Relaxed point defects in GeBe2O4 (R-3)

Each is one defect in a periodic cell, named by the atoms that it adds and removes. Nearby atoms may have rearranged, and its site needn't be the most stable one. Unless it was free, the lattice is the bulk crystal's, which may come from another functional.

N in place of one O atom (Be24Ge12NO47, charge -1), loosely relaxed in r2SCAN:
84
Lattice="6.3756 3.681 -5.6235 -6.3756 3.681 -5.6235 0 7.3619 5.6235" pbc="T T T"
O -1.916 6.12 -9.138
O 2.101 6.47 -9.14
Be -1.476 5.323 -7.791
O 0.153 5.076 -7.657
Be 2.554 7.19 -7.73
Be -1.114 9.662 -7.718
O -2.035 8.355 -7.597
O 1.913 8.682 -7.646
O -1.947 6.049 -6.403
O 2.098 6.36 -6.432
O -0.164 9.69 -6.386
Be 1.125 5.075 -6.325
Be -2.553 7.542 -6.317
Be 1.438 9.467 -6.288
O 4.307 4.742 -5.058
O -4.399 4.986 -5.005
O 4.367 7.399 -4.973
O 0.117 12.385 -4.997
Be -3.78 3.444 -4.9
O -2.159 3.578 -4.924
O 0.259 5.085 -4.935
Ge -1.498 5.213 -4.928
Be 5.278 6.062 -4.925
Ge 2.611 7.06 -4.862
O -2.104 8.271 -4.912
O 1.838 8.693 -4.911
Ge -1.122 9.754 -4.91
O -2.2 11.145 -4.884
Be -1.553 12.68 -4.855
O 1.946 3.563 -3.525
Ge 3.623 4.133 -3.513
Be 1.091 4.952 -3.54
Ge -4.897 5.826 -3.517
O 6.093 5.974 -3.515
O -4.227 7.458 -3.518
Be -2.603 7.603 -3.537
Be 1.51 9.463 -3.54
O 2.182 10.968 -3.519
Ge 1.098 12.367 -3.515
N 2.349 6.036 -3.407
O -1.993 6.059 -3.438
O -0.138 9.737 -3.427
O 0.11 4.981 -2.186
O -2.137 8.444 -2.193
O 1.979 8.631 -2.198
Ge -1.125 2.356 -2.11
O -2.206 3.748 -2.13
Be -1.513 5.22 -2.095
Be 2.656 7.044 -2.106
O 4.277 7.272 -2.054
Ge 4.898 8.907 -2.099
Be -1.099 9.76 -2.092
Ge -3.77 10.824 -2.103
O -2.032 11.103 -2.117
O 4.256 11.929 -2.118
Be 1.503 2.142 -0.734
O 2.197 3.62 -0.719
Ge 1.111 5.014 -0.721
O -1.827 5.994 -0.713
O 2.137 6.453 -0.681
O -4.355 7.328 -0.694
Ge -2.61 7.578 -0.713
Be -5.286 8.675 -0.711
Ge 1.486 9.484 -0.719
O -0.287 9.628 -0.709
O 2.132 11.132 -0.713
Be 3.772 11.28 -0.717
O -0.129 2.382 -0.64
O 4.371 9.748 -0.631
O -4.242 9.966 -0.615
Be -1.432 5.212 0.681
Be 2.568 7.191 0.696
Be -1.147 9.656 0.688
O 0.191 5.063 0.787
O -2.117 8.358 0.787
O 1.874 8.64 0.776
O -1.915 6.039 2.019
O 2.117 6.35 2.025
O -0.213 9.632 2.012
Be 1.141 5.064 2.113
Be -2.575 7.521 2.117
Be 1.406 9.447 2.111
O 0.293 5.123 3.515
O 1.787 8.703 3.521

N in place of one O atom (Be24Ge12NO47, charge +1), loosely relaxed in r2SCAN:
84
Lattice="6.3756 3.681 -5.6235 -6.3756 3.681 -5.6235 0 7.3619 5.6235" pbc="T T T"
O 2.119 6.493 -9.106
O -0.185 9.445 -9.124
Be -1.024 9.488 -7.8
Be -1.423 5.214 -7.735
Be 2.572 7.191 -7.689
O -2.13 8.371 -7.655
O 0.189 5.069 -7.626
O 1.957 8.684 -7.603
O -0.213 9.722 -6.456
O -1.919 6.042 -6.416
O 2.121 6.371 -6.35
Be 1.132 5.063 -6.291
Be -2.567 7.517 -6.308
Be 1.426 9.522 -6.318
O 4.265 4.692 -4.995
O -4.336 4.985 -5.013
O -2.192 11.102 -5.038
O 0.142 12.372 -4.996
Be -3.758 3.437 -4.894
O -2.148 3.585 -4.888
O 0.256 5.061 -4.921
Ge -1.504 5.219 -4.912
O -2.079 8.229 -4.916
O 1.76 8.764 -4.914
Ge -1.113 9.709 -4.929
Be -1.491 12.569 -4.918
Be 5.323 5.944 -4.817
Ge 2.533 7.169 -4.839
N 4.346 7.38 -4.346
O 2.008 3.642 -3.504
Ge 3.751 3.851 -3.515
Be 1.036 4.953 -3.523
Ge -4.793 5.793 -3.506
O -4.206 7.452 -3.509
Be -2.579 7.585 -3.513
Be 1.479 9.547 -3.533
O 2.189 11.002 -3.506
Ge 1.111 12.398 -3.502
O -1.842 13.31 -3.52
O -2.003 6.029 -3.404
O 1.936 6.313 -3.4
O -0.156 9.761 -3.436
O 4.268 7.333 -2.786
O 0.11 4.955 -2.161
O -2.095 8.399 -2.176
O 1.978 8.693 -2.188
Ge 4.942 8.998 -2.178
O 1.789 1.371 -2.093
Ge -1.104 2.357 -2.064
Be 2.362 7.143 -2.144
O -6.074 8.758 -2.11
Be -1.11 9.729 -2.083
Ge -3.781 10.835 -2.095
O -2.035 11.068 -2.109
O 4.254 11.957 -2.081
O -2.195 3.737 -1.959
Be -1.517 5.211 -2.047
Be 1.505 2.136 -0.697
O 2.201 3.611 -0.697
Ge 1.122 4.996 -0.707
O 2.122 6.478 -0.736
O -4.344 7.339 -0.699
Ge -2.598 7.57 -0.685
Be -5.262 8.676 -0.702
Ge 1.472 9.521 -0.685
O -0.289 9.633 -0.694
O 4.373 9.687 -0.662
O 2.145 11.142 -0.691
Be 3.753 11.281 -0.719
O -0.154 2.386 -0.558
O -1.84 5.956 -0.644
O -4.255 9.979 -0.613
Be 2.566 7.203 0.683
Be -1.144 9.679 0.705
O 0.219 5.071 0.8
Be -1.375 5.31 0.769
O -2.132 8.407 0.788
O 1.906 8.675 0.799
O -1.827 6.208 2.013
O 2.135 6.361 2.018
O -0.202 9.68 2.046
Be 1.184 5.053 2.114
Be -2.587 7.616 2.127
Be 1.403 9.486 2.134

N in place of one O atom (Be24Ge12NO47, charge +3), loosely relaxed in r2SCAN:
84
Lattice="6.3756 3.681 -5.6235 -6.3756 3.681 -5.6235 0 7.3619 5.6235" pbc="T T T"
O 2.016 6.466 -9.188
Be 2.52 7.212 -7.855
Be -1.155 9.676 -7.752
Be -1.386 5.205 -7.71
O 1.914 8.699 -7.658
O 0.216 5.001 -7.633
Be 1.349 5.05 -6.564
O 2.117 6.385 -6.543
O -1.853 6.095 -6.395
O -0.199 9.713 -6.444
Be -2.543 7.605 -6.328
Be 1.407 9.561 -6.344
Ge 2.679 7.294 -5.15
O 4.191 4.77 -4.981
O -4.188 5.076 -4.959
O 4.396 7.409 -4.968
O 1.814 8.798 -4.963
O 0.114 12.295 -5.039
Be -3.802 3.256 -4.928
O -2.194 3.55 -4.925
Ge -2.285 5.281 -4.924
Be 5.274 6.032 -4.911
O -2.115 8.288 -4.92
Ge -1.103 9.744 -4.928
O -2.215 11.113 -4.934
Be -1.506 12.561 -4.922
O 1.031 5.473 -4.32
N 1.809 6.261 -3.757
O -0.123 2.627 -3.559
Ge 1.072 12.316 -3.564
O 2.108 3.476 -3.465
Ge 3.84 3.841 -3.509
Ge -4.93 5.904 -3.463
O 6.079 5.91 -3.541
O -4.207 7.487 -3.521
Be -2.578 7.687 -3.498
Be 1.507 9.519 -3.54
O 2.215 10.979 -3.495
O -1.742 13.323 -3.506
O -1.945 6.101 -3.414
O -0.125 9.768 -3.442
Be 0.711 4.096 -3.27
O 4.177 7.262 -2.187
O -2.108 8.474 -2.164
O 1.945 8.63 -2.199
Ge -1.147 2.386 -2.067
O -2.245 3.761 -2.146
O 0.081 4.82 -2.057
Be -1.53 5.224 -2.057
O -6.109 8.73 -2.116
Ge 4.888 8.897 -2.126
Be -1.081 9.77 -2.091
Ge -3.756 10.776 -2.104
O -2.031 11.091 -2.074
O 4.237 4.718 -2.042
Be 2.63 7.204 -1.936
Be 1.489 2.15 -0.772
O 2.217 3.591 -0.708
O -1.807 6.006 -0.693
O 2.108 6.442 -0.692
O -4.317 7.352 -0.709
Ge -2.573 7.602 -0.684
Be -5.299 8.636 -0.74
Ge 1.471 9.49 -0.707
O -0.273 9.708 -0.688
O 2.161 11.123 -0.66
Be 3.809 11.253 -0.712
O -0.126 2.318 -0.605
Ge 1.132 4.979 -0.636
O 4.374 9.721 -0.632
O -4.293 9.949 -0.631
Be -1.386 5.279 0.701
Be 2.572 7.156 0.71
Be -1.121 9.713 0.674
O 0.193 5.046 0.833
O -2.039 8.39 0.815
O 1.857 8.609 0.771
O -1.924 6.051 2.016
O 2.113 6.339 2.026
Be 1.131 5.074 2.14
Be -2.546 7.537 2.116
Be 1.52 9.341 2.121
O -2.071 8.255 3.513
O 1.783 8.664 3.53

N in place of one O atom (Be24Ge12NO47, charge +2, atomic moments summing to 0.7 μB), loosely relaxed in r2SCAN:
84
Lattice="6.3756 3.681 -5.6235 -6.3756 3.681 -5.6235 0 7.3619 5.6235" pbc="T T T"
O 2.021 6.472 -9.173
Be 2.536 7.212 -7.828
Be -1.164 9.674 -7.756
Be -1.382 5.214 -7.696
O -2.109 8.379 -7.66
O 1.913 8.701 -7.657
O 0.218 5.019 -7.562
O 2.152 6.389 -6.533
Be 1.309 5.096 -6.366
O -1.872 6.091 -6.387
O -0.196 9.724 -6.444
Be -2.545 7.602 -6.329
Be 1.421 9.554 -6.335
Ge 2.641 7.25 -5.076
O 4.249 4.741 -4.995
O -4.182 5.078 -4.956
O 4.379 7.405 -4.983
O 1.837 8.813 -4.968
O 0.131 12.296 -4.994
Be -3.799 3.249 -4.92
O -2.19 3.544 -4.934
Ge -2.269 5.277 -4.908
Be 5.269 6.042 -4.92
O -2.116 8.291 -4.918
Ge -1.101 9.746 -4.928
O -2.215 11.112 -4.937
Be -1.494 12.564 -4.908
O 0.92 5.451 -4.431
N 1.814 6.237 -3.744
O -0.112 2.623 -3.587
Ge 3.839 3.85 -3.517
Ge -4.926 5.904 -3.464
O 6.083 5.927 -3.543
O -4.216 7.495 -3.517
Be -2.589 7.691 -3.498
Be 1.515 9.516 -3.55
O 2.22 10.986 -3.483
Ge 1.075 12.324 -3.493
O -1.732 13.327 -3.496
O 2.127 3.465 -3.44
Be 0.761 4.202 -3.376
O -1.977 6.11 -3.4
O -0.125 9.776 -3.442
O -2.232 3.769 -2.172
O 4.142 7.234 -2.206
O -2.111 8.479 -2.163
O 1.944 8.636 -2.211
Ge -1.121 2.406 -2.087
O 0.083 4.804 -2.082
Be -1.515 5.225 -2.067
Be 2.532 7.121 -2.062
Ge 4.857 8.864 -2.125
Be -1.074 9.771 -2.089
Ge -3.758 10.778 -2.11
O -2.031 11.091 -2.075
Be 1.496 2.156 -0.774
O 2.219 3.595 -0.697
Ge 1.117 4.972 -0.656
O -1.792 6.01 -0.7
O 2.086 6.441 -0.716
O -4.316 7.357 -0.715
Ge -2.571 7.598 -0.684
Be -5.308 8.635 -0.72
Ge 1.496 9.497 -0.718
O -0.259 9.699 -0.695
O 2.179 11.128 -0.658
Be 3.821 11.259 -0.717
O -0.116 2.337 -0.612
O 4.38 9.709 -0.632
O -4.298 9.952 -0.63
Be -1.403 5.254 0.695
Be 2.565 7.158 0.683
Be -1.102 9.709 0.671
O 0.185 5.042 0.825
O -2.035 8.388 0.812
O 1.86 8.61 0.767
O -1.924 6.043 2.017
O 2.104 6.342 2.02
Be 1.113 5.074 2.14
Be -2.539 7.538 2.125
Be 1.516 9.359 2.119
O 0.247 5.042 3.517
O -2.038 8.262 3.507
O 1.776 8.659 3.531

N in place of one O atom (Be24Ge12NO47, atomic moments summing to 0.7 μB), loosely relaxed in r2SCAN:
84
Lattice="6.3756 3.681 -5.6235 -6.3756 3.681 -5.6235 0 7.3619 5.6235" pbc="T T T"
O 2.105 6.479 -9.119
O -0.268 9.584 -9.126
Be -1.141 9.654 -7.752
Be -1.426 5.215 -7.729
Be 2.549 7.193 -7.714
O 0.18 5.036 -7.636
O -2.105 8.355 -7.638
O 1.926 8.688 -7.624
O -1.916 6.039 -6.404
O 2.057 6.369 -6.407
O -0.203 9.705 -6.42
Be 1.128 5.055 -6.304
Be -2.562 7.522 -6.307
Be 1.408 9.509 -6.308
O 4.279 4.687 -4.999
O -4.372 4.988 -4.993
O 0.139 12.366 -4.995
Be -3.77 3.448 -4.887
O -2.149 3.585 -4.884
O 0.272 5.073 -4.912
Ge -1.488 5.218 -4.905
Be 5.302 5.983 -4.898
Ge 2.548 7.16 -4.909
N 4.367 7.391 -4.911
O -2.093 8.238 -4.912
O 1.746 8.744 -4.914
Ge -1.117 9.715 -4.914
O -2.194 11.108 -4.931
Be -1.501 12.579 -4.9
O 2.026 3.651 -3.507
Ge 3.775 3.869 -3.506
Be 1.09 4.989 -3.524
Ge -4.878 5.821 -3.504
O -4.223 7.456 -3.508
Be -2.599 7.594 -3.518
Be 1.481 9.507 -3.525
O 2.19 10.977 -3.511
Ge 1.111 12.373 -3.508
O -1.831 13.319 -3.5
O -1.985 6.05 -3.414
O 2.076 6.303 -3.419
O -0.154 9.751 -3.419
O 0.137 4.979 -2.175
O 4.223 7.27 -2.2
O -2.128 8.434 -2.184
O 1.971 8.671 -2.19
O 1.83 1.382 -2.103
Ge -1.111 2.349 -2.088
Be -1.497 5.232 -2.068
Be 2.585 7.133 -2.105
O -6.086 8.782 -2.105
Ge 4.897 8.899 -2.11
Be -1.106 9.735 -2.079
Ge -3.774 10.831 -2.094
O -2.031 11.07 -2.08
O 4.254 11.935 -2.095
O -2.195 3.743 -2.016
Be 1.513 2.135 -0.711
O 2.199 3.614 -0.694
Ge 1.129 5.012 -0.7
O -1.798 6.017 -0.696
O 2.128 6.476 -0.707
O -4.349 7.339 -0.695
Ge -2.607 7.593 -0.695
Be -5.277 8.678 -0.709
Ge 1.481 9.501 -0.698
O -0.288 9.623 -0.689
O 2.141 11.135 -0.694
Be 3.765 11.259 -0.712
O -0.124 2.327 -0.614
O 4.382 9.718 -0.622
O -4.252 9.981 -0.607
Be -1.391 5.282 0.702
Be 2.57 7.2 0.697
Be -1.142 9.667 0.707
O 0.219 5.099 0.801
O -2.118 8.379 0.804
O 1.908 8.677 0.8
O -1.895 6.078 2.032
O 2.125 6.363 2.03
O -0.19 9.677 2.035
Be 1.157 5.067 2.126
Be -2.575 7.541 2.13
Be 1.422 9.498 2.129
